Relaxed surfaces of AgHg3Pd4 (P4/mmm)

Miller indices refer to the conventional cell with roughly a = 4.3 Å, c = 7.4 Å. A slab's termination, or an adsorbate's site, needn't be the most stable one. Unless it was free, the lattice is the bulk crystal's, which may come from another functional.

A (100) slab (3 Ag, 9 Hg and 12 Pd atoms), relaxed in r2SCAN with the first 8 atoms held:
24
Lattice="4.3107 0 0 0 7.3598 0 0 0 25.1768" pbc="T T F"
Ag 0 0 11.511
Pd 2.155 1.832 11.511
Hg 0 3.68 11.511
Pd 2.155 5.528 11.511
Hg 2.155 0 13.666
Pd 0 1.832 13.666
Hg 2.155 3.68 13.666
Pd 0 5.528 13.666
Hg 0 3.68 6.974
Ag 0 0 7.182
Pd 2.155 1.872 7.355
Pd 2.155 5.488 7.355
Pd 0 1.843 9.326
Pd 0 5.517 9.326
Hg 2.155 0 9.376
Hg 2.155 3.68 9.388
Ag 0 0 15.788
Pd 2.155 1.851 15.84
Hg 0 3.68 15.805
Pd 2.155 5.509 15.84
Pd 0 1.845 17.835
Pd 0 5.514 17.835
Hg 2.155 0 18.014
Hg 2.155 3.68 18.203

A (112) slab (5 Ag, 15 Hg and 20 Pd atoms), relaxed in r2SCAN:
40
Lattice="6.0963 0 0 0 9.5567 0 0 0 23.8001" pbc="T T F"
Hg 3.048 2.844 7.022
Hg 0 2.851 7.032
Hg 0 7.579 7.131
Ag 3.048 7.612 7.208
Pd 1.519 0.444 7.292
Pd 4.577 0.444 7.292
Pd 1.515 5.193 7.35
Pd 4.582 5.193 7.35
Hg 0 0.914 9.55
Hg 3.048 0.921 9.545
Pd 1.52 3.283 9.538
Pd 4.576 3.283 9.538
Pd 1.525 8.055 9.544
Pd 4.571 8.055 9.544
Ag 0 5.687 9.616
Hg 3.048 5.677 9.602
Pd 1.525 1.334 11.872
Pd 4.571 1.334 11.872
Hg 0 3.723 11.9
Ag 3.048 3.723 11.9
Pd 1.525 6.113 11.928
Pd 4.571 6.113 11.928
Hg 0 8.502 11.9
Hg 3.048 8.502 11.9
Ag 0 1.76 14.184
Hg 3.048 1.77 14.198
Pd 1.52 4.164 14.262
Pd 4.576 4.164 14.262
Hg 0 6.533 14.251
Hg 3.048 6.526 14.255
Pd 1.525 8.949 14.256
Pd 4.571 8.949 14.256
Pd 1.515 2.254 16.451
Pd 4.582 2.254 16.451
Pd 1.519 7.003 16.509
Pd 4.577 7.003 16.509
Ag 3.048 9.392 16.592
Hg 0 9.425 16.669
Hg 0 4.596 16.768
Hg 3.048 4.603 16.778

A (113) slab (6 Ag, 18 Hg and 24 Pd atoms), relaxed in r2SCAN with the first 18 atoms held:
48
Lattice="6.0963 0 0 3.0481 11.7382 0 0 0 25.8669" pbc="T T F"
Hg 3.048 9.296 11.022
Hg 6.096 9.296 11.022
Pd 4.572 11.642 11.506
Pd 7.62 11.642 11.506
Ag 3.048 2.24 11.978
Hg 6.096 2.24 11.978
Pd 1.524 4.576 12.449
Pd 4.572 4.576 12.449
Hg 3.048 6.922 12.933
Hg 6.096 6.922 12.933
Pd 4.572 9.268 13.418
Pd 7.62 9.268 13.418
Ag 3.048 11.604 13.889
Hg 6.096 11.604 13.889
Pd 1.524 2.201 14.36
Pd 4.572 2.201 14.36
Hg 3.048 4.547 14.845
Hg 6.096 4.547 14.845
Hg 6.103 2.767 7.334
Pd 1.555 4.935 7.904
Pd 4.547 4.931 7.903
Hg 6.097 7.204 8.03
Ag 3.051 7.226 8.145
Pd 4.585 9.439 8.736
Pd 7.611 9.439 8.737
Hg 0.003 0.004 8.898
Hg 3.05 0.04 8.941
Pd 1.54 2.242 9.602
Pd 4.563 2.243 9.601
Hg 3.051 4.567 10.125
Ag 6.099 4.594 10.13
Pd 4.578 6.926 10.497
Pd 7.619 6.926 10.496
Pd 4.574 6.921 15.357
Pd 7.613 6.92 15.357
Hg 3.046 9.264 15.744
Ag 6.094 9.265 15.711
Pd 4.594 11.61 16.29
Pd 7.593 11.609 16.288
Hg 6.094 2.127 16.919
Hg 3.047 2.108 16.958
Pd 1.528 4.464 17.139
Pd 4.565 4.462 17.14
Ag 3.047 6.735 17.717
Hg 6.093 6.706 17.809
Pd 4.624 9.039 17.963
Pd 7.563 9.036 17.964
Hg 3.04 11.188 18.608

A (001) slab (2 Ag, 6 Hg and 8 Pd atoms), relaxed in r2SCAN with the first 6 atoms held:
16
Lattice="4.3107 0 0 0 4.3107 0 0 0 29.1195" pbc="T T F"
Pd 2.155 0 12.712
Pd 0 2.155 12.712
Hg 0 0 14.56
Hg 2.155 2.155 14.56
Pd 2.155 0 16.408
Pd 0 2.155 16.408
Hg 2.155 2.155 7.373
Pd 2.155 0 9.097
Pd 0 2.155 9.097
Ag 0 0 10.9
Hg 2.155 2.155 10.886
Ag 0 0 18.22
Hg 2.155 2.155 18.236
Pd 2.155 0 20.007
Pd 0 2.155 20.007
Hg 0 0 21.707
